Relaxed structures: P-4m2 Ga2AsP(100) [zincblende (110)] on Fdd2 Sr3As4(010)

4 cells of Ga2AsP(100) on 2 of Sr3As4(010), with [010] along [101]; the film is strained by +3.6% and −1.3% in the plane and −0.2% along its normal. The learned potential PET-MAD placed the film on the substrate, for up to three pairs of terminations. DFT then relaxed up to 6 Å on each side of the interface, with the rest of the substrate held and the rest of the film rigid, and the same atoms of each slab alone.

The interface (64 As, 48 Ga, 24 P and 30 Sr atoms), relaxed in r2SCAN+rVV10:
166
Lattice="2.9918 7.4358 0 -8.9755 7.4358 0 0 0 60.48" pbc="T T F"
As -1.534 4.974 7.926
As -4.526 12.409 7.926
Sr -4.499 3.936 8.023
Sr 1.485 3.936 8.023
As -6.03 8.73 9.144
As -0.046 8.73 9.144
As -6.018 6.245 9.414
As -0.034 6.245 9.414
Sr -2.989 7.372 9.491
Sr -5.981 14.808 9.491
Sr -1.609 3.7 10.834
As -7.562 9.878 10.757
As -1.579 9.878 10.757
Sr -4.6 11.135 10.834
Sr -6.155 7.476 12.342
Sr -0.172 7.476 12.342
As -3.116 6.129 12.41
As -6.107 13.565 12.41
As -1.482 2.44 13.779
Sr -4.48 3.718 13.821
As -4.474 9.876 13.779
Sr -7.472 11.154 13.821
As -1.482 4.996 13.863
As -4.474 12.432 13.863
As -6.093 8.713 15.247
As -0.109 8.713 15.247
Sr -3.142 7.404 15.304
Sr 2.841 7.404 15.304
Sr -1.646 3.686 16.811
Sr -4.638 11.122 16.811
As -4.597 4.995 16.867
As 1.387 4.995 16.867
As 0.014 1.278 18.251
As -2.978 6.158 18.336
Sr -5.976 7.436 18.294
Sr 0.008 7.436 18.294
As -2.978 8.714 18.251
As -5.969 13.593 18.336
As -1.605 2.441 19.72
As -4.597 9.877 19.72
Sr 1.345 3.75 19.776
Sr -1.646 11.186 19.776
As -6.093 6.159 21.34
As -0.109 6.159 21.34
Sr -3.142 7.468 21.283
Sr 2.841 7.468 21.283
As -7.465 9.876 22.724
As -1.482 9.876 22.724
Sr -1.488 3.718 22.766
As -4.474 4.996 22.809
As 1.51 4.996 22.809
Sr -4.48 11.154 22.766
As -0.106 1.275 24.2
Sr -6.156 7.386 24.23
Sr -0.141 7.394 24.225
As -3.094 8.725 24.185
Sr -1.599 11.223 25.681
Sr 1.385 3.697 25.758
As -1.541 5.012 25.799
As -4.57 12.364 25.902
As -5.854 8.688 27.046
As 0.124 8.643 27.088
Sr -2.93 7.522 27.188
As -5.962 6.199 27.343
Sr -8.92 7.411 27.301
As -0.027 6.164 27.426
As -1.342 10.02 28.446
Sr -1.473 3.627 28.599
As -7.323 9.749 28.736
Sr -4.351 11.08 28.847
P 1.799 7.113 30.587
P -5.107 5.042 30.789
Ga -8.194 8.587 30.829
P -3.592 8.792 30.807
Ga -1.572 10.121 30.907
P 0.104 3.428 31.072
Ga 1.935 4.845 31.169
Ga -3.361 6.527 31.242
Ga 0.595 7.415 32.672
As -5.303 11.597 32.736
Ga -6.229 5.543 32.794
As -1.574 6.091 32.798
As -6.847 7.901 32.757
Ga -4.782 9.2 32.802
As -0.095 9.734 32.792
Ga -1.101 3.724 32.987
P 1.758 6.951 34.722
Ga -8.219 8.333 34.727
Ga -1.497 10.199 34.743
Ga -6.711 12.064 34.734
P 0.28 3.232 34.816
P -4.96 5.107 34.761
Ga -2.988 6.535 34.765
P -3.493 8.845 34.768
Ga -1.019 3.687 36.705
Ga -6.255 5.546 36.705
As -1.599 6.042 36.705
Ga 0.477 7.405 36.705
As -6.834 7.901 36.705
Ga -4.759 9.264 36.705
As -0.103 9.76 36.705
As -5.338 11.619 36.705
P 0.264 3.232 38.657
P -4.971 5.091 38.657
Ga -2.981 6.479 38.658
P 1.76 6.95 38.657
Ga -8.217 8.338 38.658
P -3.475 8.809 38.657
Ga -1.486 10.197 38.658
Ga -6.721 12.056 38.658
Ga -1.019 3.687 40.609
Ga -6.255 5.546 40.609
As -1.599 6.042 40.61
Ga 0.477 7.405 40.609
As -6.834 7.901 40.61
Ga -4.759 9.264 40.609
As -0.103 9.76 40.61
As -5.338 11.619 40.61
P 0.264 3.232 42.561
P -4.971 5.091 42.561
Ga -2.981 6.479 42.562
P 1.76 6.95 42.561
Ga -8.217 8.338 42.562
P -3.475 8.809 42.561
Ga -1.486 10.197 42.562
Ga -6.721 12.056 42.562
Ga -1.019 3.687 44.514
Ga -6.255 5.546 44.514
As -1.599 6.042 44.514
Ga 0.477 7.405 44.514
As -6.834 7.901 44.514
Ga -4.759 9.264 44.514
As -0.103 9.76 44.514
As -5.338 11.619 44.514
P 0.264 3.232 46.466
P -4.971 5.091 46.466
Ga -2.981 6.479 46.466
P 1.76 6.95 46.466
Ga -8.217 8.338 46.466
P -3.475 8.809 46.466
Ga -1.486 10.197 46.466
Ga -6.721 12.056 46.466
Ga -1.044 3.675 48.392
Ga -6.28 5.534 48.392
As -1.634 6.039 48.443
Ga 0.452 7.393 48.392
As -6.869 7.898 48.443
Ga -4.784 9.252 48.392
As -0.138 9.757 48.443
As -5.373 11.616 48.443
P 0.269 3.239 50.34
P -4.966 5.098 50.34
P 1.765 6.957 50.34
P -3.47 8.816 50.34
Ga -2.973 6.491 50.473
Ga -8.208 8.35 50.473
Ga -1.477 10.209 50.473
Ga -6.712 12.068 50.473
Ga -1.414 3.82 51.864
Ga -6.649 5.679 51.864
Ga 0.082 7.538 51.864
Ga -5.153 9.397 51.864
As -1.747 6.103 52.582
As -6.983 7.962 52.582
As -0.251 9.821 52.582
As -5.487 11.68 52.582

The strained slab of P-4m2 Ga2AsP(100) [zincblende (110)] alone (24 As, 48 Ga and 24 P atoms), relaxed in r2SCAN+rVV10:
96
Lattice="2.9918 7.4358 0 -8.9755 7.4358 0 0 0 35.84" pbc="T T F"
P 0.113 3.307 6.98
P -5.122 5.166 6.981
P 1.609 7.025 6.98
P -3.626 8.884 6.981
Ga 0.404 1.043 7.516
Ga 1.9 4.761 7.516
Ga -3.336 6.62 7.516
Ga -1.84 10.338 7.516
Ga -1.009 3.674 9.037
Ga -6.245 5.533 9.037
Ga 0.487 7.392 9.037
Ga -4.749 9.251 9.037
As -1.587 6.036 9.067
As -6.823 7.895 9.067
As -0.091 9.754 9.067
As -5.327 11.613 9.067
P 0.251 3.243 11.027
P -4.984 5.102 11.027
Ga -2.993 6.49 11.037
P 1.747 6.961 11.027
Ga -8.228 8.349 11.036
P -3.488 8.82 11.027
Ga -1.497 10.208 11.037
Ga -6.732 12.066 11.036
Ga -1.021 3.683 12.982
Ga -6.257 5.542 12.982
As -1.601 6.037 12.982
Ga 0.474 7.401 12.982
As -6.837 7.896 12.982
Ga -4.761 9.259 12.982
As -0.105 9.755 12.982
As -5.341 11.614 12.982
P 0.262 3.228 14.934
P -4.974 5.086 14.934
Ga -2.984 6.474 14.935
P 1.758 6.945 14.934
Ga -8.22 8.333 14.935
P -3.478 8.804 14.934
Ga -1.488 10.192 14.935
Ga -6.724 12.051 14.935
Ga -1.021 3.683 16.887
Ga -6.257 5.542 16.887
As -1.601 6.037 16.887
Ga 0.474 7.401 16.887
As -6.837 7.896 16.887
Ga -4.761 9.259 16.887
As -0.105 9.755 16.887
As -5.341 11.614 16.887
P 0.262 3.228 18.838
P -4.974 5.086 18.838
Ga -2.984 6.474 18.839
P 1.758 6.945 18.838
Ga -8.22 8.333 18.839
P -3.478 8.804 18.838
Ga -1.488 10.192 18.839
Ga -6.724 12.051 18.839
Ga -1.021 3.683 20.791
Ga -6.257 5.542 20.791
As -1.601 6.037 20.791
Ga 0.474 7.401 20.791
As -6.837 7.896 20.791
Ga -4.761 9.259 20.791
As -0.105 9.755 20.791
As -5.341 11.614 20.791
P 0.262 3.228 22.742
P -4.974 5.086 22.742
Ga -2.984 6.474 22.743
P 1.758 6.945 22.742
Ga -8.22 8.333 22.743
P -3.478 8.804 22.742
Ga -1.488 10.192 22.743
Ga -6.724 12.051 22.743
Ga -1.047 3.67 24.669
Ga -6.282 5.529 24.669
As -1.636 6.034 24.72
Ga 0.449 7.388 24.669
As -6.872 7.893 24.72
Ga -4.787 9.247 24.669
As -0.14 9.752 24.72
As -5.376 11.611 24.72
P 0.267 3.235 26.617
P -4.969 5.094 26.617
P 1.763 6.952 26.617
P -3.473 8.812 26.617
Ga -2.975 6.486 26.75
Ga -8.211 8.345 26.75
Ga -1.479 10.204 26.75
Ga -6.715 12.063 26.75
Ga -1.416 3.816 28.141
Ga -6.652 5.675 28.141
Ga 0.08 7.534 28.141
Ga -5.156 9.393 28.141
As -1.75 6.098 28.859
As -6.985 7.957 28.859
As -0.254 9.816 28.859
As -5.489 11.675 28.859

The interface (64 As, 48 Ga, 24 P and 30 Sr atoms), relaxed in r2SCAN+rVV10:
166
Lattice="2.9918 7.4358 0 -8.9755 7.4358 0 0 0 60.48" pbc="T T F"
As -1.534 4.974 7.935
As -4.526 12.409 7.935
Sr -4.499 3.936 8.032
Sr 1.485 3.936 8.032
As -6.03 8.73 9.152
As -0.046 8.73 9.152
As -6.018 6.245 9.423
As -0.034 6.245 9.423
Sr -2.989 7.372 9.5
Sr -5.981 14.808 9.5
Sr -1.609 3.7 10.843
As -7.562 9.878 10.766
As -1.579 9.878 10.766
Sr -4.6 11.135 10.843
As -3.116 6.129 12.419
Sr -6.155 7.476 12.351
Sr -0.172 7.476 12.351
As -6.107 13.565 12.419
As -1.482 2.44 13.788
Sr -4.48 3.718 13.83
As -4.474 9.876 13.788
Sr -7.472 11.154 13.83
As -1.482 4.996 13.872
As -4.474 12.432 13.872
Sr -3.142 7.404 15.313
Sr 2.841 7.404 15.313
As -6.093 8.713 15.256
As -0.109 8.713 15.256
Sr -1.646 3.686 16.82
Sr -4.638 11.122 16.82
As -4.597 4.995 16.876
As 1.387 4.995 16.876
As 0.014 1.278 18.26
As -2.978 6.158 18.345
Sr -5.976 7.436 18.302
Sr 0.008 7.436 18.302
As -2.978 8.714 18.26
As -5.969 13.593 18.345
As -1.605 2.441 19.729
As -4.597 9.877 19.729
Sr 1.345 3.75 19.785
Sr -1.646 11.186 19.785
As -6.093 6.159 21.349
As -0.109 6.159 21.349
Sr -3.142 7.468 21.292
Sr 2.841 7.468 21.292
As -7.465 9.876 22.733
As -1.482 9.876 22.733
Sr -1.488 3.718 22.775
As -4.474 4.996 22.817
As 1.51 4.996 22.817
Sr -4.48 11.154 22.775
As -0.101 1.285 24.196
Sr -6.125 7.4 24.232
Sr -0.16 7.39 24.231
As -3.097 8.716 24.21
Sr 1.395 3.764 25.704
Sr -1.598 11.128 25.766
As -4.539 12.46 25.786
As -1.589 4.926 25.856
As -5.887 8.643 27.109
As 0.109 8.655 27.077
Sr -8.918 7.511 27.222
As 0.013 6.168 27.317
Sr -2.933 7.419 27.267
As -6 6.16 27.407
As -7.32 10.008 28.529
Sr -4.456 11.037 28.535
Sr -1.411 3.662 28.771
As -1.347 9.719 28.777
As -4.228 7.24 30.598
As -0.652 1.436 30.828
As 0.841 5.165 30.766
Ga -2.187 8.674 30.974
Ga -7.546 10.205 31.04
As -2.911 11.025 31.079
Ga -3.998 4.992 31.42
Ga -6.32 14.03 31.448
Ga -0.362 5.684 32.841
Ga -5.545 7.537 32.751
Ga -1.928 1.896 32.861
P -2.343 4.27 32.906
P -0.913 8.007 32.882
P -6.14 9.825 32.905
Ga -4.227 11.264 33.03
P -4.622 13.601 32.972
As 0.979 5.223 34.845
As -4.273 7.064 34.815
Ga -2.187 8.41 34.846
As -0.547 1.532 34.853
Ga -3.676 4.707 34.872
Ga -7.429 10.28 34.858
As -2.76 10.776 34.897
Ga -5.94 14.056 34.906
Ga -1.901 1.944 36.816
P -2.395 4.274 36.815
Ga -0.405 5.661 36.816
Ga -5.641 7.52 36.816
P -0.899 7.992 36.815
P -6.135 9.851 36.815
Ga -4.145 11.238 36.816
P -4.639 13.569 36.815
As -0.518 1.507 38.768
Ga -3.678 4.729 38.768
As 0.978 5.225 38.768
As -4.258 7.084 38.768
Ga -2.183 8.447 38.768
Ga -7.418 10.306 38.768
As -2.762 10.802 38.768
Ga -5.922 14.024 38.768
Ga -1.901 1.944 40.72
P -2.395 4.274 40.72
Ga -0.405 5.661 40.72
Ga -5.641 7.52 40.72
P -0.899 7.992 40.72
P -6.135 9.851 40.72
Ga -4.145 11.238 40.72
P -4.639 13.569 40.72
As -0.518 1.507 42.673
Ga -3.678 4.729 42.672
As 0.978 5.225 42.673
As -4.258 7.084 42.673
Ga -2.183 8.447 42.672
Ga -7.418 10.306 42.672
As -2.762 10.802 42.673
Ga -5.922 14.024 42.672
Ga -1.901 1.944 44.625
P -2.395 4.274 44.624
Ga -0.405 5.661 44.625
Ga -5.641 7.52 44.625
P -0.899 7.992 44.624
P -6.135 9.851 44.624
Ga -4.145 11.238 44.625
P -4.639 13.569 44.624
As -0.518 1.507 46.577
Ga -3.678 4.729 46.577
As 0.978 5.225 46.577
As -4.258 7.084 46.577
Ga -2.183 8.447 46.577
Ga -7.418 10.306 46.577
As -2.762 10.802 46.577
Ga -5.922 14.024 46.577
Ga -1.906 1.96 48.52
P -2.407 4.291 48.528
Ga -0.41 5.677 48.52
Ga -5.646 7.536 48.52
P -0.911 8.009 48.528
P -6.147 9.868 48.528
Ga -4.15 11.254 48.52
P -4.651 13.586 48.528
As -0.509 1.506 50.488
Ga -3.673 4.726 50.521
As 0.987 5.224 50.488
As -4.249 7.083 50.488
Ga -2.177 8.444 50.521
Ga -7.412 10.303 50.521
As -2.753 10.801 50.488
Ga -5.917 14.021 50.521
Ga -2.249 2.091 52.046
Ga -0.753 5.809 52.046
Ga -5.988 7.667 52.046
Ga -4.492 11.385 52.046
P -2.542 4.357 52.575
P -1.046 8.075 52.575
P -6.282 9.934 52.575
P -4.786 13.651 52.575

The strained slab of P-4m2 Ga2AsP(100) [zincblende (110)] alone (24 As, 48 Ga and 24 P atoms), relaxed in r2SCAN+rVV10:
96
Lattice="2.9918 7.4358 0 -8.9755 7.4358 0 0 0 35.84" pbc="T T F"
As -0.678 1.557 6.982
As 0.817 5.275 6.982
As -4.419 7.134 6.982
As -2.922 10.852 6.981
Ga 1.157 2.99 7.702
Ga -4.08 4.85 7.702
Ga 2.652 6.707 7.702
Ga -2.584 8.567 7.702
Ga -1.891 1.951 9.095
Ga -0.396 5.669 9.096
Ga -5.631 7.528 9.095
Ga -4.135 11.246 9.095
P -2.392 4.276 9.224
P -0.896 7.994 9.224
P -6.131 9.852 9.224
P -4.636 13.571 9.224
As -0.545 1.499 11.122
As 0.951 5.216 11.122
As -4.286 7.076 11.122
As -2.79 10.793 11.122
Ga -3.695 4.713 11.175
Ga -2.199 8.43 11.175
Ga -7.434 10.289 11.175
Ga -5.939 14.007 11.175
Ga -1.896 1.934 13.1
P -2.39 4.265 13.099
Ga -0.4 5.652 13.1
Ga -5.636 7.511 13.1
P -0.894 7.983 13.099
P -6.13 9.842 13.099
Ga -4.14 11.229 13.1
P -4.634 13.559 13.099
As -0.513 1.498 15.052
Ga -3.673 4.72 15.052
As 0.983 5.216 15.052
As -4.253 7.075 15.052
Ga -2.178 8.438 15.052
Ga -7.413 10.297 15.052
As -2.757 10.793 15.052
Ga -5.917 14.015 15.052
Ga -1.896 1.934 17.004
P -2.39 4.265 17.003
Ga -0.4 5.652 17.004
Ga -5.636 7.511 17.004
P -0.894 7.983 17.003
P -6.13 9.842 17.003
Ga -4.14 11.229 17.004
P -4.634 13.559 17.003
As -0.513 1.498 18.956
Ga -3.673 4.72 18.956
As 0.983 5.216 18.956
As -4.253 7.075 18.956
Ga -2.178 8.438 18.956
Ga -7.413 10.297 18.956
As -2.757 10.793 18.956
Ga -5.917 14.015 18.956
Ga -1.896 1.934 20.909
P -2.39 4.265 20.908
Ga -0.4 5.652 20.909
Ga -5.636 7.511 20.909
P -0.894 7.983 20.908
P -6.13 9.842 20.908
Ga -4.14 11.229 20.909
P -4.634 13.559 20.908
As -0.513 1.498 22.861
Ga -3.673 4.72 22.861
As 0.983 5.216 22.861
As -4.253 7.075 22.861
Ga -2.178 8.438 22.861
Ga -7.413 10.297 22.861
As -2.757 10.793 22.861
Ga -5.917 14.015 22.861
Ga -1.901 1.95 24.804
P -2.402 4.282 24.812
Ga -0.405 5.668 24.804
Ga -5.641 7.527 24.804
P -0.906 8 24.812
P -6.142 9.859 24.812
Ga -4.145 11.245 24.804
P -4.646 13.577 24.812
As -0.504 1.497 26.772
Ga -3.668 4.717 26.805
As 0.992 5.215 26.772
As -4.244 7.074 26.772
Ga -2.172 8.435 26.805
Ga -7.407 10.294 26.805
As -2.748 10.792 26.772
Ga -5.912 14.012 26.805
Ga -2.244 2.082 28.33
Ga -0.748 5.799 28.33
Ga -5.983 7.658 28.33
Ga -4.487 11.376 28.33
P -2.537 4.348 28.859
P -1.041 8.066 28.859
P -6.277 9.925 28.859
P -4.781 13.642 28.859
